Relaxed structures from a DFT study of an O vacancy near the interface of amorphous HfO2 on amorphous In2O3

They can include metastable forms and reference structures, such as a clean host or a free molecule. Learned potentials proposed many of the starting structures, and made any amorphous part.

A reaction's end (HHf40In52O157, charge +1), relaxed in r2SCAN:
250
Lattice="11 0 0 0 11 0 0 0 26.2338" pbc="T T T"
O 7.756 3.695 0.021
Hf 7.701 8.125 0.248
O 9.551 7.151 0.268
O 5.782 9.378 0.318
O 10.983 4.586 0.441
Hf 5.789 5.361 0.384
In 1.908 5.611 0.454
O 4.056 6.317 0.469
O 1.017 0.863 0.556
In 9.789 0.204 0.685
O 7.69 0.893 0.764
O 2.704 3.639 1.001
O 2.727 9.721 1.065
In 4.051 8.174 1.344
In 5.687 0.267 1.417
In 0.722 2.895 1.415
O 3.76 1.261 1.604
O 6.718 6.999 1.658
In 10.891 8.229 1.75
O 8.649 9.37 1.657
O 9.864 1.977 1.943
O 1.817 7.225 1.959
In 7.873 2.832 2.075
O 5.611 4.553 2.199
In 2.09 0.173 2.422
O 6.063 1.95 2.667
In 4.184 3.047 2.707
O 1.008 4.734 2.912
O 0.221 10.105 2.935
O 8.186 4.641 3.201
O 1.301 1.927 3.314
In 7.515 9.225 3.349
O 5.604 10.139 3.296
O 4.368 7.438 3.398
In 6.434 6.017 3.525
In 10.121 5.279 3.56
O 10.341 7.37 3.618
In 2.366 6.365 3.761
In 10.236 1.437 3.986
O 8.211 1.988 4.132
O 3.478 4.483 4.186
O 7.466 7.575 4.513
O 2.644 10.539 4.488
In 6.282 0.956 4.594
O 4.283 1.98 4.672
In 1.557 3.575 4.664
O 10.407 3.412 4.843
In 4.209 9.042 4.816
In 0.763 9.511 4.877
O 7.812 10.487 4.957
O 2.214 8.013 5.208
In 8.19 3.68 5.411
O 6.327 5.087 5.469
O 1.266 5.569 5.571
O 9.246 5.555 5.63
O 10.688 0.262 5.666
In 9.461 7.599 5.652
In 4.75 3.698 5.832
H 7.23 7.901 5.932
In 3.139 0.837 6.151
O 6.614 2.455 6.223
O 5.025 10.67 6.198
O 1.752 2.494 6.435
In 8.928 10.307 6.648
O 4.533 7.89 6.661
In 10.712 4.842 6.972
In 2.547 6.713 6.959
O 7.388 7.96 6.951
O 4.076 5.16 7.256
In 5.888 6.282 7.266
O 9.599 3.048 7.446
In 0.254 1.529 7.526
O 4.144 2.31 7.494
O 1.847 10.892 7.703
In 5.971 1.365 7.871
In 5.619 9.348 7.894
O 1.488 5.017 8.132
O 10.011 6.521 8.139
O 7.361 10.738 8.065
O 10.074 10.986 8.333
O 1.606 7.712 8.523
In 2.908 3.619 8.554
O 7.233 5.146 8.612
In 0.451 9.369 8.773
O 4.674 10.953 9.047
In 8.247 7.107 9.096
O 6.046 7.652 9.088
In 8.651 3.442 9.331
O 1.429 2.184 9.361
O 6.602 2.356 9.607
In 2.657 0.429 9.66
In 0.61 6.099 9.665
O 9.537 8.819 9.672
O 10.355 4.426 9.97
In 8.563 10.771 9.986
O 4.004 4.227 10.168
In 6.002 4.425 10.228
O 9.319 1.776 10.597
O 1.378 10.041 10.553
O 6.656 9.975 10.831
In 5.567 0.788 10.9
In 0.318 2.938 11.079
O 7.918 7.266 11.187
O 3.57 7.453 11.218
In 5.691 7.99 11.184
O 7.808 4.229 11.297
O 3.608 1.208 11.359
O 0.443 7.182 11.41
O 1.633 4.758 11.508
O 5.722 5.893 11.732
In 9.661 8.258 11.834
In 1.995 8.582 11.926
In 3.63 5.439 11.958
O 9.032 10.28 12.047
In 8.282 2.568 12.429
O 6.746 1.164 12.508
O 0.945 1.621 12.716
In 7.663 5.822 12.761
O 10.208 3.692 12.856
In 0.211 5.521 12.942
In 3.013 2.287 13.077
O 4.453 3.73 13.104
O 5.835 8.677 13.197
In 10.522 0.012 13.279
O 0.195 9.044 13.291
In 7.211 10.245 13.262
O 9.489 6.779 13.405
O 3.132 9.1 13.572
O 9.272 1.565 14.008
O 3.957 6.113 14.147
O 7.208 3.525 14.151
O 1.595 3.939 14.207
O 3.652 1.041 14.608
Hf 0.112 2.664 14.607
O 6.693 6.055 14.581
O 0.781 6.46 14.724
Hf 4.53 8.112 14.736
O 8.738 9.299 14.685
Hf 5.391 4.347 14.805
In 2.252 10.461 14.852
O 0.499 0.563 15.115
Hf 10.441 8.054 15.141
O 6.897 0.376 15.152
Hf 2.423 5.533 15.521
Hf 7.933 2.236 15.606
O 9.679 3.664 15.636
O 1.203 8.85 15.719
O 3.586 3.885 15.922
O 6.177 8.457 15.857
O 3.87 9.777 16.09
Hf 4.928 0.647 16.201
O 5.897 2.635 16.24
O 9.234 6.56 16.265
O 3.34 7.202 16.334
Hf 7.152 6.864 16.453
Hf 8.084 10.103 16.494
O 9.134 0.868 16.59
O 0.885 2.46 16.599
O 5.696 5.386 16.708
O 10.057 9.421 16.905
Hf 9.394 4.762 17.284
Hf 0.077 0.78 17.408
O 1.719 5.077 17.361
Hf 2.267 8.54 17.392
O 8.034 3.258 17.46
O 6.255 10.75 17.486
O 3.662 1.2 17.628
Hf 2.562 3.147 17.649
O 7.853 8.397 17.759
O 1.528 10.443 17.862
Hf 6.237 4.012 18
O 0.649 7.506 18.118
O 7.651 5.638 18.243
O 4.392 3.471 18.553
O 10.598 4.465 18.79
Hf 9.91 8.635 18.809
O 8.48 10.404 18.829
O 1.49 1.695 18.953
O 10.074 1.571 19.055
Hf 6.572 9.696 19.129
O 3.172 9.075 19.191
Hf 2.923 0.177 19.368
Hf 1.198 5.841 19.36
O 5.84 7.858 19.351
O 3.132 6.302 19.545
O 2.124 3.913 19.636
O 9.048 7.211 19.909
O 4.966 10.745 19.912
Hf 0.231 2.94 20.14
O 6.138 4.468 20.082
Hf 7.141 6.408 20.212
O 10.503 9.912 20.243
Hf 8.942 0.605 20.45
Hf 4.096 3.683 20.528
Hf 4.024 7.691 20.489
O 7.212 1.806 20.62
O 0.499 7.422 20.633
O 3.667 1.717 20.794
O 7.185 10.248 21.074
O 0.278 4.907 21.188
O 1.927 10.765 21.208
O 8.43 5.131 21.282
O 9.583 2.486 21.377
Hf 5.625 0.785 21.541
O 5.473 6.659 21.471
Hf 0.841 9.104 21.708
Hf 9.9 6.525 21.83
Hf 7.452 3.498 21.856
O 1.089 2.468 21.998
O 3.192 4.721 21.984
O 7.79 7.583 22.01
O 2.779 8.093 22.017
O 5.375 2.86 22.161
O 9.334 0.116 22.399
O 10.008 8.515 22.623
O 4.269 10.928 22.741
Hf 2.482 1.074 22.809
Hf 8.052 9.548 22.896
Hf 1.322 4.434 23.011
O 6.45 4.806 23.198
O 0.686 6.462 23.179
Hf 10.228 1.782 23.319
Hf 6.432 6.829 23.366
O 6.8 0.339 23.557
O 8.213 2.813 23.566
Hf 4.44 4.407 23.63
O 6.144 8.858 23.624
O 0.824 0.595 23.841
O 2.994 2.829 23.812
O 1.141 9.036 23.801
O 9.266 6.252 23.896
O 4.505 6.464 23.87
O 10.778 3.644 24.034
Hf 2.6 7.32 23.967
O 2.499 5.219 24.523
Hf 5.013 10.286 24.554
Hf 10.465 7.857 24.666
O 3.144 0.448 24.85
O 8.576 8.982 24.798
O 3.488 8.913 24.918
O 9.347 1.134 25.067
Hf 7.409 1.753 25.111
In 9.406 4.736 25.339
O 6.888 6.577 25.38
O 5.017 3.844 25.504
Hf 1.736 10.149 25.492
O 5.475 1.078 25.623
O 1.264 7.339 25.606
In 3.562 2.237 25.876
O 10.866 9.499 26.207

A reaction's end (HHf40In52O157, charge +1), relaxed in HSE06:
250
Lattice="11 0 0 0 11 0 0 0 26.2338" pbc="T T T"
O 10.847 9.468 0.001
Hf 7.712 8.087 0.236
Hf 5.636 5.418 0.339
O 9.518 7.15 0.309
O 5.759 9.428 0.322
O 10.946 4.484 0.375
In 1.794 5.572 0.463
O 3.909 6.35 0.464
O 0.978 0.818 0.594
In 9.771 0.189 0.666
O 7.667 0.854 0.755
O 2.645 3.604 1.01
O 2.685 9.66 1.111
In 4.148 8.23 1.237
In 5.656 0.313 1.41
In 0.662 2.849 1.455
O 3.713 1.239 1.614
O 6.547 7.047 1.575
O 8.63 9.357 1.666
In 10.771 8.235 1.834
O 9.818 1.904 1.992
In 7.86 2.834 2.036
O 1.537 7.089 2.008
O 5.505 4.597 2.15
In 2.05 0.133 2.451
O 6.029 1.996 2.627
In 4.133 3.061 2.682
O 0.861 4.606 2.889
O 0.29 9.98 3.034
O 8.12 4.683 3.155
O 4.291 7.473 3.274
In 7.5 9.332 3.35
O 5.593 10.218 3.326
O 1.217 1.855 3.357
In 6.263 6.099 3.441
In 10.077 5.285 3.607
In 2.349 6.377 3.726
O 10.052 7.373 3.679
In 10.14 1.457 4.073
O 8.132 2.057 4.102
O 3.358 4.53 4.148
O 7.186 7.667 4.431
In 6.255 1.035 4.603
O 4.24 2.093 4.64
In 1.47 3.552 4.645
O 2.706 10.519 4.562
In 4.272 9.028 4.736
O 10.311 3.426 4.925
O 7.924 10.578 4.915
In 0.845 9.522 4.984
In 7.982 3.809 5.244
O 2.337 7.941 5.224
O 6.173 5.221 5.393
O 1.069 5.563 5.491
In 8.97 7.533 5.505
O 10.639 0.283 5.718
O 9.075 5.521 5.676
In 4.638 3.824 5.806
H 10.679 8.645 6.117
In 3.183 0.912 6.159
O 6.546 2.622 6.169
O 5.149 0 6.261
O 1.732 2.468 6.38
O 4.927 8.196 6.519
In 8.873 10.477 6.735
In 10.587 4.781 6.935
In 2.286 6.632 6.909
O 8.202 8.496 7.139
O 3.969 5.372 7.168
In 5.793 6.426 7.223
O 4.12 2.514 7.482
In 0.308 1.536 7.576
O 9.706 2.996 7.64
O 1.913 10.942 7.73
In 5.959 1.582 7.855
In 5.751 9.594 7.873
O 7.391 0.017 8.138
O 1.402 4.972 8.104
O 9.985 6.362 8.216
O 10.136 10.995 8.383
O 7.156 5.347 8.495
O 1.554 7.699 8.496
In 2.889 3.701 8.638
In 0.53 9.425 8.794
O 6.119 7.836 8.944
O 4.717 0.127 9.041
In 8.303 7.292 8.986
O 1.492 2.211 9.41
In 8.758 3.426 9.457
O 6.653 2.504 9.595
In 0.534 6.1 9.634
In 2.725 0.482 9.704
O 9.688 8.859 9.752
In 8.632 10.791 10.039
O 4.086 4.372 10.11
In 6.088 4.562 10.138
O 10.41 4.426 10.186
O 1.508 10.04 10.547
O 9.368 1.765 10.694
O 6.675 10.035 10.764
In 5.634 0.884 10.885
O 7.957 7.335 11.107
In 5.745 8.061 11.11
In 0.402 2.902 11.166
O 3.645 7.487 11.2
O 7.831 4.259 11.322
O 3.679 1.293 11.381
O 0.531 7.135 11.415
O 1.748 4.665 11.618
O 5.777 5.972 11.668
In 9.731 8.248 11.822
In 3.706 5.467 11.947
In 2.051 8.567 11.91
O 9.042 10.248 12.087
O 6.821 1.165 12.487
In 8.32 2.608 12.494
In 7.678 5.92 12.693
O 0.984 1.571 12.763
O 10.261 3.668 12.931
In 0.252 5.493 12.917
In 3.053 2.323 13.122
O 4.513 3.748 13.099
O 5.864 8.698 13.157
O 0.23 9.031 13.279
In 7.231 10.252 13.268
In 10.52 10.979 13.329
O 9.526 6.768 13.359
O 3.151 9.1 13.563
O 9.302 1.538 14.042
O 3.979 6.12 14.127
O 7.23 3.441 14.205
O 1.657 3.867 14.259
O 6.746 5.999 14.539
O 3.674 1.03 14.622
Hf 0.146 2.627 14.635
O 0.804 6.408 14.711
Hf 4.55 8.102 14.705
O 8.778 9.262 14.694
Hf 5.45 4.312 14.8
In 2.28 10.445 14.847
O 0.526 0.523 15.147
Hf 10.473 8.014 15.131
O 6.925 0.333 15.161
Hf 2.465 5.502 15.509
Hf 7.969 2.181 15.651
O 9.699 3.599 15.684
O 1.224 8.824 15.71
O 6.209 8.407 15.814
O 3.642 3.873 15.931
O 3.891 9.752 16.078
Hf 4.951 0.617 16.21
O 5.93 2.584 16.282
O 9.253 6.508 16.254
O 3.367 7.186 16.314
Hf 7.183 6.824 16.426
Hf 8.11 10.042 16.497
O 9.163 0.8 16.616
O 0.914 2.425 16.621
O 5.749 5.348 16.683
O 10.066 9.332 16.918
Hf 9.405 4.723 17.298
Hf 0.111 0.747 17.419
O 1.765 5.048 17.356
Hf 2.289 8.51 17.379
O 8.054 3.217 17.499
O 6.277 10.699 17.483
O 3.678 1.159 17.635
Hf 2.592 3.119 17.642
O 7.842 8.345 17.76
O 1.542 10.399 17.877
Hf 6.254 3.976 17.997
O 0.682 7.466 18.123
O 7.661 5.604 18.243
O 4.414 3.436 18.561
O 10.628 4.43 18.784
Hf 9.934 8.587 18.83
O 8.497 10.337 18.842
O 1.512 1.655 18.957
O 10.098 1.521 19.063
Hf 6.583 9.65 19.126
O 3.191 9.03 19.188
Hf 2.935 0.137 19.372
Hf 1.219 5.804 19.352
O 5.846 7.822 19.386
O 2.141 3.873 19.628
O 3.147 6.263 19.57
O 9.047 7.171 19.921
O 4.977 10.7 19.916
Hf 0.247 2.899 20.134
O 6.154 4.429 20.085
Hf 7.148 6.369 20.216
O 10.514 9.871 20.261
Hf 8.952 0.559 20.449
Hf 4.104 3.64 20.526
Hf 4.027 7.659 20.504
O 7.218 1.763 20.635
O 0.489 7.392 20.627
O 3.682 1.673 20.79
O 7.187 10.21 21.073
O 0.287 4.871 21.177
O 1.939 10.713 21.218
O 8.429 5.1 21.302
O 9.599 2.432 21.367
Hf 5.628 0.744 21.537
O 5.471 6.612 21.485
Hf 0.847 9.057 21.727
Hf 9.907 6.491 21.837
Hf 7.442 3.464 21.853
O 1.103 2.427 21.988
O 3.196 4.67 21.985
O 7.79 7.546 22.024
O 2.781 8.05 22.039
O 5.375 2.823 22.156
O 9.321 0.07 22.398
O 10.01 8.472 22.643
O 4.263 10.909 22.749
Hf 2.474 1.032 22.81
Hf 8.038 9.508 22.895
Hf 1.322 4.399 22.994
O 6.442 4.76 23.208
O 0.693 6.43 23.16
Hf 10.224 1.73 23.304
Hf 6.42 6.789 23.363
O 6.784 0.289 23.559
O 8.21 2.764 23.554
Hf 4.429 4.356 23.625
O 6.131 8.818 23.636
O 0.818 0.554 23.834
O 2.993 2.781 23.819
O 1.141 8.994 23.828
O 9.287 6.209 23.923
O 4.507 6.405 23.917
O 10.769 3.594 23.985
Hf 2.59 7.274 23.994
O 2.478 5.176 24.51
Hf 5.002 10.274 24.549
Hf 10.456 7.823 24.685
O 8.561 8.944 24.799
O 3.123 0.405 24.875
O 3.488 8.875 24.959
O 9.341 1.094 25.057
Hf 7.404 1.712 25.107
In 9.386 4.625 25.272
O 6.873 6.541 25.376
O 4.964 3.832 25.519
Hf 1.722 10.103 25.53
O 5.452 1.081 25.606
O 1.239 7.289 25.598
In 3.519 2.213 25.881
O 7.788 3.593 26.219

A reaction's end (HHf40In52O157, charge +1), relaxed in HSE06:
250
Lattice="11 0 0 0 11 0 0 0 26.2338" pbc="T T T"
Hf 7.705 8.124 0.235
Hf 5.614 5.475 0.339
O 9.517 7.161 0.287
O 5.774 9.438 0.292
O 10.982 4.543 0.409
In 1.824 5.636 0.49
O 3.912 6.421 0.499
O 1.029 0.855 0.569
In 9.813 0.214 0.672
O 7.712 0.866 0.761
O 2.692 3.651 1.002
O 2.728 9.695 1.088
In 5.702 0.329 1.398
In 0.726 2.89 1.429
In 4.19 8.275 1.355
O 3.765 1.278 1.605
O 6.534 7.092 1.604
O 8.627 9.346 1.67
In 10.777 8.258 1.811
O 9.884 1.951 1.955
In 7.923 2.847 2.044
O 1.577 7.165 2.008
O 5.588 4.6 2.127
In 2.091 0.158 2.429
O 6.093 2.01 2.639
In 4.2 3.074 2.679
O 0.966 4.695 2.923
O 0.221 10.101 2.957
O 8.236 4.679 3.156
O 5.594 10.196 3.248
O 1.298 1.913 3.318
In 6.48 5.989 3.435
O 4.238 7.532 3.363
In 7.48 9.284 3.351
In 10.154 5.343 3.628
In 2.359 6.402 3.742
O 10.177 7.43 3.696
In 10.244 1.463 4.013
O 8.235 2.045 4.103
O 3.48 4.509 4.146
O 7.26 7.605 4.425
O 2.635 10.539 4.501
In 6.301 0.998 4.563
O 4.303 2.023 4.646
In 1.592 3.563 4.634
In 4.196 9.068 4.813
O 10.428 3.437 4.9
In 0.728 9.494 4.887
O 7.836 10.547 4.934
O 2.168 8.013 5.232
In 8.179 3.72 5.364
O 6.34 5.086 5.394
O 1.308 5.54 5.569
In 9.01 7.606 5.606
O 10.708 0.276 5.67
O 9.242 5.552 5.69
In 4.759 3.737 5.805
In 3.17 0.858 6.121
O 6.637 2.488 6.181
O 5.051 10.705 6.159
O 1.772 2.491 6.413
O 4.55 7.942 6.623
In 8.98 10.271 6.638
In 10.789 4.766 6.906
In 2.573 6.719 6.943
In 5.965 6.363 7.143
O 4.137 5.221 7.221
O 7.538 7.84 7.181
In 0.299 1.532 7.543
O 4.186 2.346 7.452
O 9.691 3.055 7.521
O 1.896 10.908 7.7
In 6.023 1.383 7.808
In 5.687 9.362 7.854
H 10.645 7.104 8.036
O 7.409 10.753 8.036
O 1.534 4.999 8.142
O 10.034 6.378 8.264
O 10.117 0.008 8.352
O 1.342 7.633 8.371
In 2.966 3.609 8.546
O 7.277 5.198 8.621
In 0.505 9.442 8.796
O 4.746 10.992 8.975
In 8.158 7.205 9.104
O 5.882 7.698 9.111
O 1.501 2.173 9.377
In 8.696 3.465 9.363
O 6.637 2.404 9.536
In 2.746 0.427 9.622
O 9.593 8.815 9.676
In 0.781 5.925 9.821
In 8.621 10.766 9.994
O 10.418 4.362 10.05
O 4.037 4.226 10.165
In 6.028 4.487 10.168
O 1.531 9.997 10.509
O 9.317 1.775 10.615
In 5.668 0.836 10.794
O 6.684 9.998 10.813
In 0.344 2.847 11.121
O 7.907 7.301 11.177
O 3.512 7.414 11.239
In 5.615 8.002 11.164
O 3.72 1.161 11.3
O 7.795 4.237 11.311
O 0.451 7.161 11.422
O 1.663 4.771 11.538
O 5.721 5.909 11.708
In 9.677 8.24 11.819
In 3.658 5.419 11.983
In 1.973 8.573 11.959
O 9.018 10.248 12.065
In 8.295 2.58 12.439
O 6.747 1.193 12.472
In 7.645 5.856 12.73
O 1.095 1.718 12.769
O 10.217 3.667 12.865
In 3.134 2.178 13.002
In 0.213 5.494 12.992
O 4.428 3.723 13.123
O 5.799 8.678 13.159
In 7.125 10.258 13.174
O 0.189 8.998 13.308
O 9.484 6.756 13.391
O 3.127 9.092 13.577
In 10.212 10.784 13.675
O 9.275 1.582 14.022
O 7.191 3.455 14.18
O 3.973 6.111 14.166
O 1.511 4.071 14.278
O 3.683 1.001 14.602
Hf 0.159 2.65 14.564
O 6.712 5.996 14.572
O 8.793 9.365 14.645
O 0.795 6.494 14.75
Hf 4.52 8.112 14.745
Hf 5.403 4.315 14.816
In 2.255 10.457 14.834
O 6.898 0.336 15.136
O 0.514 0.55 15.134
Hf 10.462 7.986 15.17
Hf 2.436 5.524 15.533
Hf 7.946 2.201 15.624
O 9.685 3.599 15.66
O 1.191 8.88 15.733
O 6.229 8.432 15.79
O 3.591 3.871 15.924
O 3.87 9.766 16.089
Hf 4.935 0.63 16.212
O 5.902 2.599 16.269
O 9.207 6.503 16.256
O 3.345 7.222 16.336
Hf 7.147 6.819 16.455
Hf 8.058 10.05 16.501
O 9.153 0.791 16.576
O 0.926 2.451 16.578
O 5.705 5.345 16.706
O 9.995 9.27 16.89
Hf 9.391 4.712 17.283
Hf 0.103 0.812 17.416
O 1.751 5.07 17.378
Hf 2.261 8.548 17.393
O 8.035 3.215 17.481
O 6.258 10.719 17.484
O 3.653 1.171 17.629
Hf 2.575 3.142 17.65
O 7.789 8.354 17.772
O 1.487 10.43 17.9
Hf 6.242 3.978 18.011
O 0.659 7.487 18.115
O 7.644 5.6 18.247
O 4.401 3.439 18.563
O 10.614 4.446 18.776
Hf 9.915 8.604 18.832
O 8.486 10.358 18.816
O 1.494 1.698 18.945
O 10.078 1.561 19.046
Hf 6.568 9.668 19.135
O 3.17 9.067 19.192
Hf 2.92 0.166 19.381
Hf 1.203 5.828 19.358
O 5.825 7.843 19.39
O 2.133 3.903 19.64
O 3.127 6.301 19.563
O 9.027 7.192 19.913
O 4.967 10.723 19.919
Hf 0.235 2.932 20.143
O 6.132 4.451 20.087
Hf 7.13 6.388 20.224
O 10.49 9.899 20.257
Hf 8.95 0.578 20.44
Hf 4.091 3.66 20.532
Hf 4.013 7.685 20.507
O 7.214 1.786 20.623
O 0.467 7.422 20.62
O 3.665 1.695 20.793
O 7.194 10.23 21.061
O 0.275 4.896 21.176
O 1.92 10.747 21.214
O 8.421 5.116 21.292
O 9.598 2.448 21.361
Hf 5.632 0.764 21.544
O 5.457 6.641 21.494
Hf 0.833 9.088 21.725
Hf 9.894 6.513 21.837
Hf 7.438 3.481 21.855
O 1.099 2.46 21.994
O 3.193 4.704 21.987
O 7.785 7.56 22.018
O 2.761 8.075 22.031
O 5.37 2.84 22.153
O 9.324 0.095 22.39
O 9.998 8.495 22.636
O 4.26 10.928 22.739
Hf 2.483 1.064 22.811
Hf 8.037 9.535 22.893
Hf 1.319 4.429 23.005
O 6.44 4.783 23.198
O 0.684 6.453 23.158
Hf 10.231 1.754 23.303
Hf 6.425 6.811 23.372
O 6.784 0.308 23.535
O 8.213 2.766 23.537
Hf 4.427 4.387 23.628
O 6.134 8.838 23.624
O 0.83 0.579 23.83
O 2.996 2.814 23.82
O 1.127 9.022 23.816
O 9.279 6.233 23.916
O 4.515 6.433 23.938
O 10.77 3.621 24.002
Hf 2.588 7.306 23.99
O 2.482 5.209 24.511
Hf 5.009 10.293 24.547
Hf 10.455 7.854 24.679
O 8.559 8.972 24.795
O 3.145 0.443 24.868
O 3.481 8.92 24.908
O 9.362 1.098 25.048
Hf 7.437 1.737 25.114
In 9.42 4.684 25.308
O 6.878 6.56 25.386
O 4.981 3.872 25.518
Hf 1.743 10.13 25.516
O 5.485 1.104 25.603
O 1.242 7.323 25.589
In 3.548 2.24 25.881
O 7.852 3.586 26.213
O 10.86 9.495 26.224
